Relaxed structures: LaZnSi

In LaZnSi, a fraction x of the Si atoms was replaced by Ge. Every composition used one cell of 9 atoms with 3 of these sites, and the atoms and the lattice relaxed.

LaZnSi (P-6m2), relaxed in OFR2 (VASP):
{"group": "P-6m2", "cell": {"a": 4.181, "c": 4.358}, "sites": [["La", "1a", 0, 0, 0], ["Si", "1f", "2/3", "1/3", 0.5], ["Zn", "1d", "1/3", "2/3", 0.5]]}

LaZnSi (P-6m2), relaxed in HSEsol (our DFT code):
{"group": "P-6m2", "cell": {"a": 4.197, "c": 4.343}, "sites": [["La", "1a", 0, 0, 0], ["Si", "1f", "2/3", "1/3", 0.5], ["Zn", "1d", "1/3", "2/3", 0.5]]}

LaZnSi (P-6m2), relaxed in optB88-vdW (CP2K):
{"group": "P-6m2", "cell": {"a": 4.252, "c": 4.402}, "sites": [["La", "1a", 0, 0, 0], ["Si", "1f", "2/3", "1/3", 0.5], ["Zn", "1d", "1/3", "2/3", 0.5]]}

La3Zn3Si2Ge (R32), relaxed in PBEsol (our DFT code):
{"group": "R32", "cell": {"a": 7.274, "c": 12.953}, "sites": [["Ge", "3a", 0, 0, 0], ["La", "9e", 0, 0.3336, 0.5], ["Si", "6c", 0, 0, 0.3332], ["Zn", "9d", 0, 0.6618, 0]]}

La3Zn3Si2Ge (R32), relaxed in LDA (VASP):
{"group": "R32", "cell": {"a": 7.217, "c": 12.861}, "sites": [["Ge", "3b", 0, 0, 0.5], ["La", "9d", 0, 0.3338, 0], ["Si", "6c", 0, 0, 0.1668], ["Zn", "9e", 0, 0.6617, 0.5]]}

La3Zn3Si2Ge (R32), relaxed in r2SCAN+SOC (our DFT code):
{"group": "R32", "cell": {"a": 7.324, "c": 13.256}, "sites": [["Ge", "3b", 0, 0, 0.5], ["La", "9d", 0, 0.334, 0], ["Si", "6c", 0, 0, 0.1669], ["Zn", "9e", 0, 0.6615, 0.5]]}

La3Zn3Si2Ge (R32), relaxed in OFR2 (VASP):
{"group": "R32", "cell": {"a": 7.272, "c": 13.063}, "sites": [["Ge", "3a", 0, 0, 0], ["La", "9e", 0, 0.3346, 0.5], ["Si", "6c", 0, 0, 0.3332], ["Zn", "9d", 0, 0.6618, 0]]}

La3Zn3Si2Ge (R32), relaxed in HSE06 (our DFT code):
{"group": "R32", "cell": {"a": 7.364, "c": 13.162}, "sites": [["Ge", "3b", 0, 0, 0.5], ["La", "9d", 0, 0.3336, 0], ["Si", "6c", 0, 0, 0.167], ["Zn", "9e", 0, 0.662, 0.5]]}

La3Zn3Si2Ge (R32), relaxed in HSEsol (our DFT code):
{"group": "R32", "cell": {"a": 7.299, "c": 13.029}, "sites": [["Ge", "3b", 0, 0, 0.5], ["La", "9d", 0, 0.3337, 0], ["Si", "6c", 0, 0, 0.1669], ["Zn", "9e", 0, 0.6624, 0.5]]}

La3Zn3Si2Ge (R32), relaxed in optB88-vdW (CP2K):
{"group": "R32", "cell": {"a": 7.406, "c": 13.22}, "sites": [["Ge", "3b", 0, 0, 0.5], ["La", "9d", 0, 0.333, 0], ["Si", "6c", 0, 0, 0.167], ["Zn", "9e", 0, 0.6612, 0.5]]}

La3Zn3SiGe2 (R32), relaxed in PBEsol (our DFT code):
{"group": "R32", "cell": {"a": 7.309, "c": 12.951}, "sites": [["Ge", "6c", 0, 0, 0.1665], ["La", "9d", 0, 0.3331, 0], ["Si", "3b", 0, 0, 0.5], ["Zn", "9e", 0, 0.6715, 0.5]]}

La3Zn3SiGe2 (R32), relaxed in LDA (VASP):
{"group": "R32", "cell": {"a": 7.252, "c": 12.856}, "sites": [["Ge", "6c", 0, 0, 0.1665], ["La", "9d", 0, 0.333, 0], ["Si", "3b", 0, 0, 0.5], ["Zn", "9e", 0, 0.6716, 0.5]]}

La3Zn3SiGe2 (R32), relaxed in r2SCAN+SOC (our DFT code):
{"group": "R32", "cell": {"a": 7.357, "c": 13.251}, "sites": [["Ge", "6c", 0, 0, 0.1665], ["La", "9d", 0, 0.3328, 0], ["Si", "3b", 0, 0, 0.5], ["Zn", "9e", 0, 0.6718, 0.5]]}

La3Zn3SiGe2 (R32), relaxed in HSE06 (our DFT code):
{"group": "R32", "cell": {"a": 7.397, "c": 13.168}, "sites": [["Ge", "6c", 0, 0, 0.1664], ["La", "9d", 0, 0.3331, 0], ["Si", "3b", 0, 0, 0.5], ["Zn", "9e", 0, 0.6713, 0.5]]}

La3Zn3SiGe2 (R32), relaxed in HSEsol (our DFT code):
{"group": "R32", "cell": {"a": 7.328, "c": 13.031}, "sites": [["Ge", "6c", 0, 0, 0.1664], ["La", "9d", 0, 0.3331, 0], ["Si", "3b", 0, 0, 0.5], ["Zn", "9e", 0, 0.6709, 0.5]]}

LaZnGe (P-6m2), relaxed in r2SCAN (our DFT code):
{"group": "P-6m2", "cell": {"a": 4.267, "c": 4.418}, "sites": [["Ge", "1f", "2/3", "1/3", 0.5], ["La", "1a", 0, 0, 0], ["Zn", "1d", "1/3", "2/3", 0.5]]}

LaZnGe (P-6m2), relaxed in PBEsol (our DFT code):
{"group": "P-6m2", "cell": {"a": 4.24, "c": 4.317}, "sites": [["Ge", "1f", "2/3", "1/3", 0.5], ["La", "1a", 0, 0, 0], ["Zn", "1d", "1/3", "2/3", 0.5]]}

LaZnGe (P-6m2), relaxed in LDA (VASP):
{"group": "P-6m2", "cell": {"a": 4.207, "c": 4.284}, "sites": [["Ge", "1f", "2/3", "1/3", 0.5], ["La", "1a", 0, 0, 0], ["Zn", "1d", "1/3", "2/3", 0.5]]}

LaZnGe (P-6m2), relaxed in r2SCAN+SOC (our DFT code):
{"group": "P-6m2", "cell": {"a": 4.266, "c": 4.416}, "sites": [["Ge", "1f", "2/3", "1/3", 0.5], ["La", "1a", 0, 0, 0], ["Zn", "1d", "1/3", "2/3", 0.5]]}

LaZnGe (P-6m2), relaxed in OFR2 (VASP):
{"group": "P-6m2", "cell": {"a": 4.233, "c": 4.349}, "sites": [["Ge", "1f", "2/3", "1/3", 0.5], ["La", "1a", 0, 0, 0], ["Zn", "1d", "1/3", "2/3", 0.5]]}

LaZnGe (P-6m2), relaxed in HSE06 (our DFT code):
{"group": "P-6m2", "cell": {"a": 4.29, "c": 4.392}, "sites": [["Ge", "1f", "2/3", "1/3", 0.5], ["La", "1a", 0, 0, 0], ["Zn", "1d", "1/3", "2/3", 0.5]]}

LaZnGe (P-6m2), relaxed in HSEsol (our DFT code):
{"group": "P-6m2", "cell": {"a": 4.248, "c": 4.345}, "sites": [["Ge", "1f", "2/3", "1/3", 0.5], ["La", "1a", 0, 0, 0], ["Zn", "1d", "1/3", "2/3", 0.5]]}

LaZnGe (P-6m2), relaxed in optB88-vdW (CP2K):
{"group": "P-6m2", "cell": {"a": 4.325, "c": 4.413}, "sites": [["Ge", "1f", "2/3", "1/3", 0.5], ["La", "1a", 0, 0, 0], ["Zn", "1d", "1/3", "2/3", 0.5]]}
